Relaxed surfaces of LaOs2B2 (Fddd)

Miller indices refer to the conventional cell with roughly a = 6.6 Å, b = 9.2 Å, c = 10.2 Å. A slab's termination, or an adsorbate's site, needn't be the most stable one. Unless it was free, the lattice is the bulk crystal's, which may come from another functional.

A (111) slab (12 B, 6 La and 12 Os atoms), relaxed in r2SCAN:
30
Lattice="5.649 0 0 -1.9169 5.7502 0 0 0 28.6626" pbc="T T F"
La 4.279 1.201 7.849
B 2.866 3.573 8.353
Os 1.459 2.09 8.506
B 2.019 0.344 9.404
Os -1.256 4.435 9.431
Os 1.551 4.595 9.602
B 0.089 2.919 9.882
Os 0.48 1.053 10.874
B 2.987 5.095 11.044
La 3.324 2.187 11.365
La 0.499 4.412 12.533
B 0.967 1.33 12.893
Os 3.324 5.399 13.106
B 3.778 3.587 14.057
Os 2.416 1.912 14.292
Os -0.398 2.124 14.37
B 3.889 0.449 14.606
Os 2.426 4.387 15.556
B 1.051 2.705 15.77
La -0.398 5.374 16.13
La 4.344 1.849 17.298
B 2.763 4.69 17.619
Os 1.539 2.982 17.788
B 1.929 1.117 18.78
Os -1.449 5.191 19.06
Os 1.358 5.351 19.232
B 0 3.691 19.258
Os 0.559 1.946 20.157
B 4.802 0.463 20.309
La 3.388 2.835 20.814

A (110) slab (16 B, 8 La and 16 Os atoms), relaxed in r2SCAN:
40
Lattice="5.649 0 0 0 10.1806 0 0 0 25.5986" pbc="T T F"
B 1.88 1.353 8.143
B 4.704 8.827 8.143
La 3.365 3.681 8.649
La 0.541 6.5 8.649
Os 3.386 0.109 8.779
Os 0.562 10.072 8.779
Os 0.51 2.668 8.92
Os 3.335 7.513 8.92
B 4.817 1.235 9.812
B 1.993 8.946 9.812
B 1.094 3.775 10.534
B 3.919 6.405 10.534
Os 2.598 4.967 11.362
Os 5.423 5.214 11.362
La 2.391 1.234 11.46
Os 5.204 2.455 11.503
Os 2.379 7.725 11.503
La 5.216 8.947 11.46
B 3.966 3.879 12.469
B 1.141 6.302 12.469
B 5.619 1.212 13.13
B 2.794 8.969 13.13
Os 4.381 2.635 14.095
La 1.544 3.856 14.139
La 4.369 6.324 14.139
Os 1.556 7.545 14.095
Os 1.337 0.124 14.236
Os 4.162 10.057 14.236
B 2.841 1.315 15.065
B 0.017 8.866 15.065
B 4.768 3.855 15.787
B 1.943 6.325 15.787
Os 3.425 2.422 16.679
Os 0.601 7.758 16.679
Os 0.549 4.982 16.819
Os 3.374 5.199 16.819
La 0.571 1.41 16.95
La 3.395 8.771 16.95
B 2.056 3.737 17.455
B 4.88 6.444 17.455

A (101) slab (16 B, 8 La and 16 Os atoms), relaxed in r2SCAN:
40
Lattice="6.0613 0 0 0 9.1832 0 0 0 25.4416" pbc="T T F"
Os 3.304 3.619 7.913
Os 0.274 5.564 7.913
La 1.46 1.256 8.612
La 4.49 7.927 8.612
B 1.454 4.035 8.665
B 4.484 5.148 8.665
B 4.153 1.986 8.756
B 1.123 7.198 8.756
Os 5.623 3.354 9.351
Os 2.592 5.829 9.351
Os 4.583 1.053 10.556
Os 1.553 8.13 10.556
B 5.782 2.762 11.349
La 2.808 3.466 11.296
La 5.839 5.717 11.296
B 2.751 6.421 11.349
B 2.741 0.568 11.375
B 5.772 8.615 11.375
Os 0.865 1.151 12.102
Os 3.896 8.032 12.102
Os 5.898 3.441 13.34
Os 2.867 5.742 13.34
La 3.955 1.126 14.145
B 0.981 1.83 14.093
B 4.022 4.023 14.067
B 0.991 5.16 14.067
B 4.012 7.354 14.093
La 0.924 8.057 14.145
Os 2.18 3.539 14.886
Os 5.211 5.644 14.886
Os 1.14 1.238 16.09
Os 4.171 7.946 16.09
B 2.61 2.606 16.685
B 5.64 6.577 16.685
B 5.31 0.556 16.776
La 5.303 3.335 16.83
La 2.273 5.848 16.83
B 2.279 8.627 16.776
Os 3.459 0.973 17.529
Os 0.428 8.21 17.529

A (131) slab (16 B, 8 La and 16 Os atoms), relaxed in r2SCAN:
40
Lattice="6.0613 0 0 -0.7018 9.4771 0 0 0 26.4139" pbc="T T F"
Os 3.362 1.935 8.101
Os 5.666 1.012 8.605
La 3.493 4.797 8.783
B 1.483 1.88 8.951
B 5.061 8.573 9.156
B 0.147 5.407 9.52
La 2.079 8.804 9.465
B 4.526 2.354 9.801
Os 0.318 3.4 9.835
Os 5.174 6.963 10.345
Os 2.625 2.143 10.743
Os 1.463 5.631 11.118
B 3.312 6.617 11.242
La 5.789 0.422 11.63
B 1.423 3.577 11.701
B 2.725 0.671 12.182
B 0.295 7.118 12.199
La 4.568 3.868 12.259
Os 2.162 8.069 12.419
Os 4.486 6.718 13.082
Os 1.575 2.18 13.332
Os 3.899 0.83 13.995
B 5.766 1.781 14.214
La 1.493 5.031 14.155
B 3.336 8.227 14.232
B 4.639 5.322 14.712
La 0.272 8.477 14.783
B 2.75 2.282 15.172
Os 4.598 3.268 15.296
Os 3.437 6.755 15.671
Os 0.887 1.935 16.069
Os -0.318 5.498 16.579
B 1.535 6.545 16.613
La 3.982 0.094 16.949
B -0.147 3.491 16.894
B 1 0.326 17.258
B 4.579 7.019 17.463
La 2.569 4.101 17.631
Os 0.395 7.887 17.809
Os 2.699 6.964 18.313
